Relaxed structures from a DFT study of an As dangling bond (backed by one As, one Ga and one In) near the interface of Al2O3 on As-terminated In0.5Ga0.5As(001)

They can include metastable forms and reference structures, such as a clean host or a free molecule. Learned potentials proposed many of the starting structures, and made any amorphous part.

A reaction's end (Al58As56Ga24H5In24O81, charge +1), relaxed in HSE06:
248
Lattice="11.849 0 0 0 11.7451 0 -0.5169 -0.4714 31.2563" pbc="T T T"
As 0.915 0.74 0.219
As 7.951 2.077 0.244
As 4.153 4.731 0.212
As 8.112 7.757 0.268
As 10.66 4.86 0.401
H 5.257 5.761 0.396
As 0.671 6.521 0.5
As 3.452 9.349 0.643
As 9.59 9.705 0.647
In 11.808 2.773 1.55
In 5.786 8.744 1.547
Ga 2.65 11.487 1.591
Ga 8.52 0.018 1.747
In 5.716 2.955 1.679
Ga 2.626 5.741 1.898
Ga 9.004 5.955 1.857
In 11.69 8.632 1.876
As 4.104 1.326 3.006
As 10.087 1.411 3.098
As 7.381 4.431 3.1
As 4.187 7.218 3.176
As 7.24 10.195 3.203
As 1.408 4.14 3.287
As 1.389 10.157 3.291
As 10.136 7.309 3.505
In 5.65 -0.055 4.631
Ga 8.688 2.855 4.564
Ga 2.842 2.75 4.663
In 5.715 5.742 4.674
Ga 2.801 8.666 4.663
In 11.588 11.648 4.65
In 11.715 5.67 4.763
Ga 8.645 8.778 4.753
As 1.409 1.325 6.118
As 7.31 1.394 6.069
As 4.164 4.238 6.149
As 10.018 4.261 6.149
As 7.273 7.256 6.15
As 4.118 10.186 6.135
As 1.437 7.219 6.157
As 10.035 10.217 6.183
Ga 8.663 -0.051 7.579
In 5.756 2.81 7.626
In 11.668 2.812 7.579
Ga 2.785 5.736 7.579
Ga 8.662 5.785 7.584
In 5.705 8.734 7.623
In 11.653 8.699 7.593
Ga 2.752 11.625 7.612
As 4.133 1.353 9.089
As 10.052 1.373 9.053
As 1.393 4.309 9.051
As 7.308 4.331 9.087
As 4.115 7.216 9.053
As 10.028 7.249 9.065
As 1.384 10.171 9.086
As 7.317 10.22 9.062
In 11.646 -0.077 10.531
Ga 2.767 2.858 10.512
Ga 8.709 2.861 10.495
In 11.611 5.754 10.507
Ga 2.744 8.661 10.511
Ga 8.665 8.745 10.525
In 5.752 -0.083 10.566
In 5.678 5.776 10.554
As 4.162 10.109 11.941
As 7.354 1.447 12.004
As 1.36 1.453 11.982
As 10.058 4.272 12.015
As 1.337 7.212 11.99
As 7.264 7.277 11.992
As 10.062 10.204 12.011
As 4.106 4.296 12.056
Ga 2.788 -0.097 13.252
Ga 8.76 0.015 13.44
Ga 8.619 5.753 13.364
In 5.781 2.886 13.526
Ga 2.643 5.727 13.474
In -0.222 8.698 13.47
In 5.688 8.696 13.549
In -0.182 2.894 13.577
As 1.396 10.323 14.749
As 4.126 1.302 14.763
As 7.346 10.345 14.847
As 3.949 7.199 14.937
As 9.944 7.163 14.851
As 7.302 4.46 15.035
As 10.09 1.44 15.103
As 1.352 4.337 15.167
Ga 8.486 8.665 16.193
Ga 2.847 9.005 16.264
In 5.62 -0.107 16.363
Ga 2.802 2.611 16.382
In 0.031 0.061 16.49
Ga 8.675 2.993 16.483
In 5.468 5.738 16.498
In 11.481 5.863 16.553
As 10.716 9.539 17.336
As 6.481 7.973 17.537
As 0.643 8.138 17.513
As 4.593 3.56 17.72
H 8.452 0.37 17.75
As 2.201 0.615 17.765
As 7.332 1.398 17.784
As 4.669 9.688 17.845
As 10 4.5 18.264
H 3.229 6.544 18.338
H 3.164 7.209 18.677
Al 3.045 3.922 19.448
O 9.709 11.392 19.729
O 1.439 4.633 19.756
O 6.907 5.912 19.836
O 0.013 1.932 19.939
Al -0.133 3.72 19.87
Al 6.935 7.834 19.929
Al 8.661 5.71 19.99
Al 1.59 1.036 20.069
Al 7.468 1.747 20.226
O 6.972 9.605 20.185
O 4.568 0.323 20.332
O 8.818 7.493 20.38
Al 10.436 0.994 20.492
O 9.161 2.282 20.515
Al 8.379 10.649 20.511
O 2.783 2.447 20.581
O 3.853 5.117 20.59
O 6.08 2.77 20.725
Al 5.678 10.809 20.664
Al 4.497 1.919 20.819
O 7.184 0.148 20.943
Al 5.494 5.736 20.884
Al 2.158 5.813 21.045
O 5.465 7.505 21.087
O 1.141 -0.15 21.253
O 2.658 7.494 21.404
O 11.171 3.84 21.587
O 8.765 4.936 21.604
O 0.413 6.364 21.591
Al 9.855 8.225 21.686
O -0.295 8.865 21.837
O 9.145 9.851 21.888
Al 9.361 3.292 22.008
Al 4.154 8.305 22.025
O 4.769 10.017 22.031
O 10.526 0.72 22.275
O 6.262 5.11 22.401
Al 1.103 7.832 22.376
Al 0.658 10.382 22.361
O 4.402 2.644 22.519
Al 6.183 3.313 22.474
O 2.004 4.753 22.513
O 7.804 2.53 22.625
Al 0.204 4.971 22.631
Al 2.737 3.22 22.844
Al 7.938 5.86 22.935
O 9.272 7.144 22.99
O 1.95 9.379 23.013
Al 9.741 10.817 23.24
Al 11.434 1.824 23.336
O 1.261 2.413 23.325
Al 4.807 10.958 23.599
O 5.906 0.737 23.734
O 10.119 2.978 23.667
O 4.115 7.701 23.722
O 11.421 10.7 23.819
O 8.484 0.007 24.018
Al 7.488 1.468 24.015
O 3.56 0.494 24.135
O 1.245 7.285 24.077
O 7.093 7.015 24.245
O 6.134 3.135 24.313
O -0.39 5.151 24.317
O 8.329 4.823 24.39
O 6.144 10.001 24.388
Al 4.657 1.914 24.459
O 9.05 9.419 24.52
O 3.242 3.283 24.647
Al 8.803 7.696 24.632
Al 2.587 8.552 24.561
Al 5.396 7.158 24.797
Al 9.977 4.264 24.902
O 3.776 9.945 24.853
O -0.014 1.362 25.005
Al 7.724 10.438 24.975
Al 6.69 4.615 25.116
Al 1.526 2.352 25.238
O 5.118 5.453 25.272
Al 0.822 6.087 25.319
Al -0.121 -0.319 25.404
Al 3.036 -0.324 25.685
O 7.906 1.646 25.808
Al 3.607 4.599 25.837
O 2.473 5.875 25.941
O 1.369 10.714 25.935
O 9.583 6.961 25.956
Al 5.333 9.822 26.006
O 2.476 1.273 26.293
O 4.956 1.954 26.27
O 0.987 3.645 26.255
O 5.338 8.065 26.323
O 2.234 8.409 26.313
O 9.871 3.426 26.448
O 10.332 0.021 26.485
Al 9.53 1.642 26.613
O 7.123 10.227 26.605
Al 6.569 2.313 26.77
O 6.828 4.076 26.759
O 0.302 6.694 26.902
O 4.43 11.085 26.882
Al 10.592 7.531 27.249
O 11.154 9.23 27.264
Al 1.146 9.527 27.342
O 3.518 3.832 27.466
Al 2.148 6.958 27.479
Al 3.507 2.013 27.552
Al 1.114 3.634 27.99
Al 10.639 10.801 27.995
Al 5.212 7.592 28.059
O 3.84 6.499 28.245
Al 9.7 3.687 28.308
Al 7.704 9.993 28.269
O 9.385 1.912 28.376
O 6.911 1.995 28.429
Al 6.765 4.825 28.359
O 6.596 6.559 28.439
O 8.42 8.441 28.376
O 0.479 11.1 28.374
O 1.867 2.107 28.623
Al 4.763 11.195 28.65
O 11.36 4.078 28.689
O 1.685 5.271 28.706
O 1.79 8.424 28.654
O 9.061 11.095 28.719
O 8.472 4.891 28.762
O 10.349 6.733 28.834
O 4.712 9.133 28.787
O 4.468 1.313 28.905
Al 3.622 4.871 28.986
O 6.559 11.145 29.019
Al 8.449 6.84 29.106
Al 8.007 0.781 29.214
O 5.435 4.071 29.221
O 2.989 11.019 29.185
Al 1.561 0.435 29.352
Al -0.087 5.705 29.359
Al 3.067 9.257 29.586
Al 5.684 2.33 29.7
H 9.486 9.447 30.474
